Relaxed structures from a DFT study of these cases:
- bulk polar (Pca21) HfO2; stress-free
- bulk CsCl-type RhAl; stress-free
- a shorted capacitor of polar (Pca21) HfO2 (001) between RhAl(110) electrodes; 8 cation planes thick, CsCl-type RhAl strained to fit the film, abrupt single-domain model

They can include metastable forms, forms that only their symmetry keeps from distorting, and reference structures, such as a clean host or a free molecule. Many lattices were held, and may come from another functional. Learned potentials proposed many of the starting structures, and made any amorphous part.

A periodic stack of film and electrode (30 Al, 48 Hf, 96 O and 30 Rh atoms), relaxed in r2SCAN+rVV10 with its third lattice vector free:
204
Lattice="5.2214 0 0 0 15.0354 0 2.9414 3.3458 31.0716" pbc="T T T"
Hf 2.6 7.63 0.016
Hf 0.022 9.736 0.078
Hf 2.707 12.447 0.07
O 3.541 0.877 0.586
O 0.864 6.577 0.627
O 0.927 11.526 0.639
O 0.922 1.502 0.699
O 3.482 5.937 0.713
O 3.581 10.833 0.785
O 1.571 13.934 1.043
O 4.122 3.466 1.162
O 1.51 3.949 1.187
O 4.203 13.505 1.17
O 4.132 8.489 1.338
O 1.541 8.914 1.307
Hf 2.951 14.922 2.416
Hf 0.332 2.539 2.465
Hf 2.935 4.859 2.473
Hf 0.35 7.493 2.541
Hf 0.341 12.509 2.459
Hf 2.981 9.837 2.599
O 4.688 0.824 3.124
O 2.086 1.55 3.147
O 2.114 11.589 3.131
O 4.712 5.793 3.165
O 2.103 6.556 3.196
O 4.734 10.835 3.223
O 1.387 13.921 3.648
O 4.002 3.473 3.711
O 1.396 3.889 3.722
O 3.993 13.519 3.682
O 4.041 8.464 3.811
O 1.417 8.899 3.792
Hf 2.604 2.515 4.995
Hf 5.216 4.832 5.012
Hf 2.618 12.555 4.98
Hf 5.214 14.87 4.964
Hf 2.606 7.521 5.06
Hf 5.23 9.849 5.066
O 3.463 0.797 5.644
O 0.842 1.548 5.639
O 3.457 5.798 5.673
O 0.833 6.561 5.678
O 3.449 10.824 5.662
O 0.865 11.581 5.663
O 4.152 3.458 6.244
O 1.544 3.887 6.244
O 4.165 13.49 6.226
O 1.551 13.925 6.216
O 4.148 8.48 6.3
O 1.542 8.901 6.297
Hf 5.564 2.506 7.512
Hf 2.951 4.831 7.527
Hf 2.957 9.86 7.548
Hf 5.576 12.55 7.511
Hf 2.964 14.864 7.506
Hf 5.563 7.523 7.553
O 2.115 1.552 8.143
O 4.72 5.793 8.168
O 2.116 6.569 8.17
O 4.732 10.821 8.166
O 2.109 11.584 8.18
O 4.723 15.817 8.158
O 4.02 3.454 8.761
O 1.407 3.885 8.759
O 4.024 8.484 8.795
O 1.415 8.906 8.796
O 4.027 13.483 8.764
O 1.416 13.922 8.764
Hf 2.605 2.497 10.024
Hf 5.216 4.831 10.03
Hf 2.606 7.531 10.047
Hf 5.224 9.862 10.047
Hf 2.611 12.552 10.041
Hf 5.213 14.856 10.041
O 6.044 1.563 10.634
O 3.432 5.781 10.637
O 3.433 15.792 10.644
O 6.049 6.578 10.666
O 3.45 10.813 10.672
O 6.07 11.588 10.688
O 4.146 3.448 11.273
O 1.525 3.881 11.265
O 4.151 8.481 11.297
O 1.542 8.914 11.311
O 4.148 13.467 11.306
O 1.541 13.923 11.302
Hf 5.565 2.478 12.539
Hf 2.936 4.826 12.498
Hf 5.573 7.552 12.545
Hf 2.971 9.881 12.554
Hf 5.598 12.55 12.563
Hf 2.979 14.861 12.56
O 2.169 1.599 13.07
O 4.723 5.787 13.082
O 2.134 6.596 13.138
O 4.79 15.722 13.061
O 4.775 10.792 13.153
O 2.162 11.632 13.167
O 4.005 3.453 13.772
O 1.424 3.907 13.769
O 4.042 8.483 13.811
O 1.433 8.945 13.833
O 4.085 13.448 13.868
O 1.462 13.94 13.853
Hf 5.172 4.867 14.93
Hf 2.554 2.499 15.026
Hf 2.587 7.542 15.014
Hf 5.217 9.895 15.058
Hf 2.624 12.573 15.095
Hf 5.218 14.842 15.058
O 5.896 1.683 15.305
O 3.374 15.701 15.393
O 5.955 6.67 15.488
O 3.408 10.777 15.549
O 3.399 5.783 15.6
O 6.034 11.679 15.589
O 4.111 3.496 16.261
O 6.602 4.05 16.284
O 4.069 8.446 16.318
O 6.71 8.925 16.423
O 6.731 13.976 16.445
O 4.066 13.482 16.514
O 2.289 1.969 17.286
Hf 5.547 2.533 17.342
Hf 5.527 7.451 17.412
Hf 2.941 15.122 17.448
Hf 2.926 4.748 17.468
Hf 3.042 9.83 17.527
Hf 5.615 12.516 17.568
O 4.931 15.709 17.73
O 4.807 10.725 17.838
O 1.811 6.319 17.881
O 2.125 11.513 18.024
O 4.356 5.997 18.14
Al 5.363 15.865 19.71
Rh 4.78 3.387 19.892
Al 4.071 6.128 19.938
Al 2.101 11.23 19.91
Al 2.172 3.462 20.049
Rh 6.722 6.113 20.004
Rh 3.066 8.697 20.031
Al 5.683 8.677 20.098
Rh 4.698 11.143 20.05
Al 3.813 13.574 20.108
Rh 6.418 13.613 20.096
Rh 2.82 15.953 20.13
Rh 3.083 4.823 22.039
Al 5.671 4.787 21.954
Al 2.214 7.33 22.048
Al 3.892 17.32 22.014
Rh 4.818 7.308 22.069
Al 3.935 9.857 22.092
Rh 6.543 9.852 22.13
Al 5.631 12.323 22.096
Rh 6.469 17.344 22.103
Rh 3.026 12.314 22.161
Al 2.113 14.811 22.151
Rh 4.744 14.846 22.153
Rh 4.74 3.574 24.107
Al 7.368 3.566 24.087
Al 3.923 6.055 24.134
Rh 6.524 6.05 24.095
Rh 3.069 8.56 24.137
Al 5.679 8.554 24.161
Rh 4.829 11.071 24.2
Al 7.434 11.079 24.237
Al 3.919 13.569 24.203
Rh 6.527 13.564 24.205
Rh 3.009 16.108 24.15
Al 5.618 16.088 24.159
Rh 2.986 4.808 26.139
Al 5.572 4.769 26.219
Rh 4.803 7.273 26.209
Al 7.392 7.274 26.2
Al 3.959 9.793 26.213
Rh 6.56 9.77 26.23
Rh 4.792 14.836 26.223
Al 7.419 14.875 26.231
Al 3.875 17.362 26.227
Rh 6.466 17.374 26.166
Rh 3.146 12.301 26.289
Al 5.754 12.337 26.323
Rh 6.496 5.907 28.198
Rh 3.129 8.556 28.151
Rh 4.893 10.896 28.217
Rh 6.936 13.645 28.239
Rh 3.105 16.111 28.221
Al 5.66 16.26 28.241
Al 7.204 3.522 28.272
Rh 4.512 3.554 28.345
Al 3.841 5.943 28.306
Al 7.511 10.934 28.382
Al 5.748 8.53 28.454
Al 4.253 13.63 28.458
O 5.457 14.82 29.36
O 6.814 17.074 29.661
O 4.447 12.396 29.838
O 3.78 6.815 29.861
O 6.314 7.486 29.851
O 7.128 11.719 29.946
Hf 5.483 5.932 30.971
Hf 8.078 8.226 31.043
Hf 2.962 18.263 31.031
